Relaxed surfaces of LaAl3Te6 (P4/ncc)

Miller indices refer to the conventional cell with roughly a = 8.2 Å, c = 20.0 Å. A slab's termination, or an adsorbate's site, needn't be the most stable one. Unless it was free, the lattice is the bulk crystal's, which may come from another functional.

A (100) slab (24 Al, 8 La and 48 Te atoms), relaxed in r2SCAN+rVV10:
80
Lattice="8.1361 0 0 0 20.0879 0 0 0 30.802" pbc="T T F"
Te 7.119 8.34 7.417
Te 5.085 18.384 7.417
Te 4.383 4.861 7.823
Te 7.821 14.904 7.823
Te 7.732 1.804 7.885
Te 4.472 11.848 7.885
Al 5.9 6.733 8.992
Al 6.305 16.777 8.992
Al 6.023 9.97 9.072
Al 6.181 20.014 9.072
Al 6.017 3.318 9.188
Al 6.187 13.362 9.188
La 2.017 3.291 9.563
La 2.051 13.335 9.563
Te 4.618 1.562 10.509
Te 7.442 5.103 10.542
Te 7.586 11.606 10.509
Te 4.763 15.147 10.542
Te 4.665 8.336 10.67
Te 7.539 18.38 10.67
Te 0.558 8.359 11.939
Te 3.51 18.402 11.939
Te 0.581 1.674 11.969
Te 3.46 4.998 11.996
Te 3.487 11.718 11.969
Te 0.608 15.042 11.996
La 6.089 6.838 13.281
La 6.115 16.882 13.281
Al 1.995 3.305 13.432
Al 1.996 6.729 13.377
Al 2.019 10.032 13.37
Al 2.073 13.349 13.432
Al 2.072 16.773 13.377
Al 2.049 20.076 13.37
Te 3.514 8.347 14.737
Te 0.554 18.391 14.737
Te 0.551 5.034 14.8
Te 3.517 15.078 14.8
Te 3.413 1.675 14.876
Te 0.655 11.719 14.876
Te 7.481 8.369 15.926
Te 4.723 18.413 15.926
Te 4.619 5.01 16.002
Te 7.585 15.054 16.002
Te 7.582 1.697 16.065
Te 4.623 11.741 16.065
Al 6.087 0.012 17.432
Al 6.064 3.315 17.425
Al 6.063 6.739 17.37
Al 6.117 10.056 17.432
Al 6.14 13.359 17.425
Al 6.141 16.783 17.37
La 2.021 3.206 17.521
La 2.047 13.25 17.521
Te 7.528 5.046 18.806
Te 4.649 8.37 18.832
Te 4.676 15.09 18.806
Te 7.555 18.414 18.832
Te 4.626 1.685 18.863
Te 7.578 11.729 18.863
Te 0.597 1.708 20.132
Te 3.471 11.752 20.132
Te 3.373 4.941 20.26
Te 0.55 8.482 20.293
Te 0.695 14.985 20.26
Te 3.518 18.526 20.293
La 6.085 6.753 21.239
La 6.119 16.797 21.239
Al 1.949 6.726 21.614
Al 2.119 16.77 21.614
Al 1.955 0.074 21.73
Al 2.113 10.118 21.73
Al 1.831 3.311 21.81
Al 2.237 13.355 21.81
Te 3.664 8.24 22.917
Te 0.404 18.284 22.917
Te 0.315 5.183 22.979
Te 3.753 15.227 22.979
Te 3.051 1.704 23.385
Te 1.017 11.748 23.385

A (201) slab (36 Al, 12 La and 72 Te atoms), relaxed in r2SCAN+rVV10 with the first 76 atoms held:
120
Lattice="8.1361 0 0 0 40.9914 0 0 0 31.656" pbc="T T F"
Al 6.102 16.037 12.18
Al 2.034 36.532 12.18
La 6.102 36.605 12.195
Te 3.466 3.995 12.431
Te 4.67 24.491 12.431
Te 7.581 10.816 12.544
Te 0.641 31.294 12.628
Al 6.102 19.285 12.838
Al 2.034 39.78 12.838
Te 7.495 27.771 13.047
Te 0.555 7.258 13.132
Te 4.67 14.078 13.245
Te 3.466 34.574 13.245
Al 2.034 2.037 13.495
La 2.034 22.46 13.481
Al 6.102 22.532 13.495
Te 3.427 10.578 13.716
Te 4.623 31.057 13.801
Te 0.555 37.852 13.868
Te 7.495 17.339 13.953
Al 2.034 5.385 14.174
La 6.102 5.458 14.188
Al 6.102 25.881 14.174
Te 0.602 13.839 14.424
Te 7.534 34.335 14.424
Te 4.623 20.66 14.537
Te 3.427 0.147 14.622
Al 2.034 8.633 14.831
Al 6.102 29.129 14.831
Te 4.709 37.615 15.041
Te 3.513 17.102 15.125
Te 0.602 3.427 15.238
Te 7.534 23.922 15.238
Al 2.034 11.881 15.489
La 2.034 32.304 15.474
Al 6.102 32.376 15.489
Te 0.641 20.422 15.71
Te 7.581 40.901 15.794
Te 3.513 6.705 15.862
Te 4.709 27.183 15.946
Al 2.034 15.229 16.167
La 6.102 15.302 16.182
Al 6.102 35.725 16.167
Te 4.67 3.188 16.418
Te 3.466 23.683 16.418
Te 7.581 30.504 16.531
Te 0.641 9.991 16.615
Al 2.034 18.477 16.825
Al 6.102 38.973 16.825
Te 7.495 6.467 17.034
Te 0.555 26.946 17.119
Te 3.466 13.271 17.232
Te 4.67 33.766 17.232
La 2.034 1.157 17.468
Al 6.102 1.229 17.483
Al 2.034 21.725 17.483
Te 3.427 30.266 17.703
Te 4.623 9.754 17.788
Te 0.555 16.549 17.855
Te 7.495 37.028 17.94
Al 6.102 4.578 18.161
Al 2.034 25.073 18.161
La 6.102 25.146 18.175
Te 7.534 13.032 18.412
Te 0.602 33.527 18.412
Te 4.623 40.348 18.524
Te 3.427 19.835 18.609
Al 6.102 7.825 18.818
Al 2.034 28.321 18.818
Te 4.709 16.311 19.028
Te 3.513 36.79 19.112
Te 7.534 2.619 19.225
Te 0.602 23.115 19.225
La 2.034 11.001 19.461
Al 6.102 11.073 19.476
Al 2.034 31.569 19.476
Te 7.736 1.673 7.882
Te 4.404 4.783 8.367
Te 7.222 8.225 8.803
Al 5.975 2.972 9.395
Al 6.845 40.879 9.623
La 2.045 2.917 9.741
Te 7.308 38.452 9.735
Te 4.494 11.47 9.873
Al 5.955 6.346 9.957
Te 4.57 0.976 10.357
Te 0.538 35.257 10.393
Te 7.695 14.564 10.504
Al 6.089 9.491 10.761
Te 4.896 17.951 10.963
Te 7.453 4.358 11.098
Te 3.518 38.406 11.121
Al 6.139 12.729 11.5
Te 0.61 0.711 11.723
La 1.994 12.695 11.73
Te 7.68 21.253 11.807
Te 4.717 7.501 11.941
Al 1.495 33.445 11.915
Al 5.563 14.161 19.741
Te 0.649 40.104 19.715
Te 3.612 26.353 19.849
Te 4.679 5.903 19.933
La 6.062 34.911 19.926
Al 2.071 34.877 20.156
Te 7.586 9.2 20.535
Te 3.385 2.257 20.558
Te 0.828 29.655 20.693
Al 2.021 38.115 20.895
Te 3.627 33.041 21.152
Te 0.502 5.638 21.299
Te 4.606 12.348 21.263
Al 1.887 0.268 21.699
Te 0.426 36.136 21.783
La 6.113 3.697 21.915
Te 3.24 9.153 21.921
Al 2.777 6.726 22.033
Al 1.907 3.642 22.261
Te 3.154 39.381 22.853
Te 0.336 1.831 23.289
Te 3.668 4.941 23.774

A (101) slab (24 Al, 8 La and 48 Te atoms), relaxed in r2SCAN+rVV10:
80
Lattice="8.1361 0 0 0 21.673 0 0 0 32.0386" pbc="T T F"
Te 7.777 1.501 7.977
Te 4.397 4.385 9.003
Te 0.369 15.287 9.005
Te 7.382 18.715 8.985
Al 6.959 21.127 9.438
Al 5.976 2.434 9.691
Te 7.369 7.521 10.017
La 2.072 2.324 10.068
Te 3.5 18.304 10.155
Te 4.595 0.283 10.261
Al 1.322 13.284 10.302
Te 0.856 10.878 10.483
Al 5.982 5.569 10.851
Al 1.976 16.3 10.863
La 6.216 16.59 11.089
Te 4.658 10.577 11.541
Te 3.493 14.212 11.452
Te 0.669 21.411 11.564
Te 7.438 3.407 11.667
Al 6.239 8.531 12.121
Al 2.106 19.245 12.162
Te 7.546 13.732 12.794
Te 3.447 2.929 12.924
Te 4.731 6.452 12.96
Te 0.66 17.232 12.95
La 2.053 11.474 13.406
Al 6.134 11.562 13.421
Al 2.016 0.806 13.598
Te 4.709 16.859 14.013
Te 0.558 5.999 14.109
Te 7.613 9.548 14.162
Te 3.422 20.383 14.174
La 6.096 4.129 14.811
Al 6.12 14.789 14.773
Al 1.984 3.978 14.875
Te 3.475 9.123 15.304
Te 7.585 19.915 15.318
Te 4.715 12.657 15.399
Te 0.552 1.836 15.504
Al 2.046 7.054 16.026
Al 6.114 17.82 16.013
Te 4.62 1.365 16.535
Te 0.647 12.216 16.64
Te 3.517 4.959 16.72
Te 7.543 15.75 16.734
La 2.028 20.744 17.228
Al 6.052 20.896 17.164
Al 2.052 10.085 17.266
Te 7.49 4.491 17.865
Te 3.544 15.326 17.876
Te 4.626 18.875 17.93
Te 0.641 8.014 18.025
Al 6.084 2.395 18.441
Al 2.066 13.312 18.618
La 6.121 13.4 18.633
Te 7.515 0.272 19.115
Te 4.728 7.642 19.089
Te 0.663 18.422 19.079
Te 3.478 11.141 19.245
Al 6.174 5.629 19.876
Al 2.171 16.343 19.917
Te 3.37 21.467 20.372
Te 4.737 3.463 20.475
Te 0.589 14.296 20.497
Te 7.561 10.662 20.586
La 2.147 8.284 20.95
Al 6.044 8.573 21.176
Al 1.914 19.305 21.188
Te 4.924 13.996 21.556
Al 5.39 11.59 21.736
Te 0.527 2.917 21.778
Te 7.568 6.569 21.884
La 6.14 0.877 21.971
Te 3.301 17.352 22.021
Al 1.908 0.767 22.348
Al 2.891 3.747 22.601
Te 4.437 9.587 23.034
Te 0.329 20.489 23.036
Te 3.314 6.158 23.054
Te 3.709 1.7 24.062

A (110) slab (24 Al, 8 La and 48 Te atoms), relaxed in r2SCAN+rVV10:
80
Lattice="11.5062 0 0 0 20.0879 0 0 0 27.1462" pbc="T T F"
Te 8.731 1.716 8.607
La 0.005 3.222 8.606
Te 2.732 4.83 8.579
Te 8.633 8.375 8.589
Te 2.775 11.76 8.607
La 11.501 13.266 8.606
Te 8.774 14.874 8.579
Te 2.873 18.419 8.589
Te 4.85 8.348 10.123
Te 6.656 18.392 10.123
Al 2.921 6.717 10.518
Al 8.586 16.761 10.518
Al 8.408 6.789 10.598
Al 3.098 16.833 10.598
Te 4.858 1.627 10.732
Al 2.876 3.308 10.749
Al 8.505 3.287 10.723
Te 6.527 4.958 10.672
Te 0.852 8.307 10.747
Al 8.622 9.906 10.659
Al 2.92 9.954 10.653
Te 6.648 11.671 10.732
Al 3.001 13.331 10.723
Al 8.63 13.352 10.749
Te 4.979 15.002 10.672
Te 10.654 18.351 10.747
Al 2.884 19.95 10.659
Al 8.586 19.998 10.653
Te 10.517 5.071 10.825
Te 0.989 15.115 10.825
Te 0.869 1.593 11
Te 10.637 11.637 11
Te 8.541 1.605 12.692
Te 2.938 5.114 12.655
Te 8.637 8.286 12.721
Te 2.966 11.649 12.692
Te 8.568 15.158 12.655
Te 2.869 18.33 12.721
La 5.759 3.214 13.518
La 5.747 13.258 13.518
La 0.006 6.83 13.628
La 11.5 16.874 13.628
Te 2.884 1.758 14.426
Te 8.622 11.802 14.426
Te 8.691 4.93 14.492
Te 2.788 8.439 14.454
Te 2.815 14.974 14.492
Te 8.719 18.483 14.454
Te 6.622 8.451 16.146
Te 4.884 18.495 16.146
Te 4.764 4.973 16.322
Te 6.742 15.017 16.322
Te 6.605 1.737 16.399
Al 8.629 6.736 16.397
Al 2.752 6.757 16.423
Te 10.611 8.417 16.415
Te 4.901 11.781 16.399
Al 2.877 16.78 16.397
Al 8.754 16.801 16.423
Te 0.895 18.461 16.415
Al 2.869 0.138 16.487
Al 8.673 0.09 16.494
Al 2.655 3.255 16.548
Te 0.774 5.085 16.474
Al 2.833 10.134 16.494
Al 8.637 10.182 16.487
Al 8.852 13.299 16.548
Te 10.732 15.129 16.474
Al 8.674 3.327 16.628
Al 2.832 13.371 16.628
Te 10.604 1.696 17.024
Te 0.903 11.74 17.024
La 5.758 6.822 18.54
Te 2.978 8.327 18.539
La 5.748 16.866 18.54
Te 8.529 18.371 18.539
Te 2.88 1.669 18.557
Te 8.485 5.214 18.567
Te 8.626 11.713 18.557
Te 3.021 15.258 18.567
